Relaxed structures: P63/mmc BaAgP(10-12) on F-43m ZrCoBi(110)

1 cell of BaAgP(10-12) on 2 of ZrCoBi(110), with [1-210] along [1-10]; the film is strained by +4.7% and −2.7% in the plane and −0.4% along its normal. The learned potential PET-MAD placed the film on the substrate, for up to three pairs of terminations. DFT then relaxed up to 6 Å on each side of the interface, with the rest of the substrate held and the rest of the film rigid, and the same atoms of each slab alone.

The interface (16 Ag, 16 Ba, 22 Bi, 22 Co, 16 P and 22 Zr atoms), relaxed in r2SCAN+rVV10:
114
Lattice="4.361 0 0 0 12.3349 0 0 0 60.48" pbc="T T F"
Bi 4.358 3.041 7.548
Bi 4.358 9.208 7.548
Zr 4.358 6.137 7.921
Zr 4.358 12.304 7.921
Co 2.177 4.608 7.985
Co 2.177 10.776 7.985
Co 4.358 1.503 9.922
Zr 2.18 3.105 9.877
Co 4.358 7.671 9.922
Zr 2.18 9.273 9.877
Bi 2.178 0.031 10.022
Bi 2.178 6.199 10.022
Bi 4.36 3.071 12.104
Bi 4.36 9.239 12.104
Co 2.179 4.622 12.151
Zr 0 6.151 12.154
Co 2.179 10.79 12.151
Zr 0 12.318 12.154
Bi 2.18 0 14.299
Co 0 1.542 14.299
Zr 2.18 3.084 14.299
Bi 2.18 6.168 14.299
Co 0 7.709 14.299
Zr 2.18 9.251 14.299
Zr 0 0 16.479
Bi 0 3.084 16.479
Co 2.18 4.626 16.479
Zr 0 6.168 16.479
Bi 0 9.251 16.479
Co 2.18 10.793 16.479
Bi 2.18 0 18.66
Co 0 1.542 18.66
Zr 2.18 3.084 18.66
Bi 2.18 6.168 18.66
Co 0 7.709 18.66
Zr 2.18 9.251 18.66
Zr 0 0 20.84
Bi 0 3.084 20.84
Co 2.18 4.626 20.84
Zr 0 6.168 20.84
Bi 0 9.251 20.84
Co 2.18 10.793 20.84
Bi 2.18 0 23.021
Co 0 1.542 23.021
Zr 2.18 3.084 23.021
Bi 2.18 6.168 23.021
Co 0 7.709 23.021
Zr 2.18 9.251 23.021
Bi 0.009 3.076 25.196
Co 2.178 4.623 25.189
Zr 4.335 6.157 25.203
Bi 4.356 9.247 25.191
Co 2.185 10.794 25.202
Zr 0.022 12.329 25.208
Bi 2.241 0.001 27.392
Co 0.053 1.509 27.383
Zr 2.208 3.076 27.366
Bi 2.106 6.185 27.377
Co 4.301 7.698 27.366
Zr 2.166 9.251 27.36
Co 2.161 4.646 29.442
Bi 0.056 3.095 29.521
Bi 4.34 9.255 29.51
Zr 4.173 6.137 29.641
Co 2.236 10.856 29.56
Zr 0.139 0 29.681
P 2.497 12.055 31.44
Ag 1.741 5.941 31.694
Ba 2.722 2.996 32.381
Ba 1.695 9.034 32.355
Ag 0.479 0.525 32.61
P 3.865 6.436 32.825
P 0.907 1.905 34.805
Ag 3.549 8.199 34.782
Ba 3.163 11.752 35.213
Ba 1.258 5.548 35.258
P 1.296 9.078 35.745
Ag 3.2 2.898 35.755
P 3.312 4.625 37.667
Ag 1.13 10.818 37.679
Ba 1.131 2.012 38.159
Ba 3.312 8.181 38.16
Ag 1.131 5.544 38.641
P 3.311 11.735 38.655
Ag 3.311 1.162 40.587
P 1.132 7.303 40.575
Ba 3.311 4.69 41.067
Ba 1.131 10.859 41.067
Ag 3.312 8.222 41.549
P 1.13 2.078 41.562
Ag 1.13 3.84 43.494
P 3.312 9.981 43.483
Ba 3.312 1.202 43.975
Ba 1.131 7.368 43.974
P 3.311 4.756 44.47
Ag 1.131 10.9 44.456
P 1.132 0.324 46.39
Ag 3.311 6.518 46.402
Ba 1.131 3.88 46.882
Ba 3.311 10.046 46.882
Ag 3.312 1.243 47.364
P 1.13 7.434 47.377
P 3.313 3.018 49.324
Ag 1.133 9.117 49.307
Ba 3.311 6.492 49.745
Ba 1.129 0.353 49.772
Ag 1.134 3.834 50.348
P 3.312 9.945 50.365
P 1.136 5.739 52.228
Ag 3.312 11.869 52.295
Ba 1.129 9.37 52.624
P 1.131 0.515 52.95
Ba 3.314 2.814 52.865
Ag 3.316 6.271 52.979

The strained slab of P63/mmc BaAgP(10-12) alone (16 Ag, 16 Ba and 16 P atoms), relaxed in r2SCAN+rVV10:
48
Lattice="4.361 0 0 0 12.3349 0 0 0 34.56" pbc="T T F"
Ag 1.125 5.91 6.768
Ba 1.124 9.32 6.909
P 3.305 11.593 6.86
Ba 3.304 2.739 7.183
Ag 1.124 0.239 7.555
P 3.305 6.291 7.579
P 1.123 2.123 9.45
Ag 3.304 8.229 9.418
Ba 1.124 5.581 10.045
Ba 3.303 11.718 10.022
Ag 3.304 2.956 10.485
P 1.123 9.034 10.469
P 3.304 4.63 12.423
Ag 1.122 10.824 12.435
Ba 1.123 2.017 12.915
Ba 3.304 8.186 12.915
Ag 1.123 5.549 13.397
P 3.303 11.74 13.41
Ag 3.302 1.167 15.342
P 1.124 7.308 15.331
Ba 3.303 4.695 15.823
Ba 1.123 10.864 15.823
P 1.122 2.083 16.318
Ag 3.303 8.227 16.304
Ag 1.122 3.845 18.25
P 3.304 9.986 18.238
Ba 3.304 1.207 18.731
Ba 1.123 7.373 18.73
P 3.303 4.761 19.226
Ag 1.123 10.905 19.212
P 1.124 0.329 21.146
Ag 3.302 6.523 21.157
Ba 1.123 3.885 21.638
Ba 3.303 10.052 21.638
Ag 3.303 1.249 22.12
P 1.122 7.439 22.133
P 3.305 3.023 24.08
Ag 1.125 9.122 24.062
Ba 1.121 0.358 24.528
Ba 3.303 6.497 24.5
Ag 1.125 3.839 25.104
P 3.303 9.95 25.121
P 1.128 5.744 26.984
Ag 3.303 11.874 27.05
Ba 1.12 9.376 27.38
Ba 3.305 2.819 27.621
P 1.123 0.52 27.705
Ag 3.308 6.277 27.735
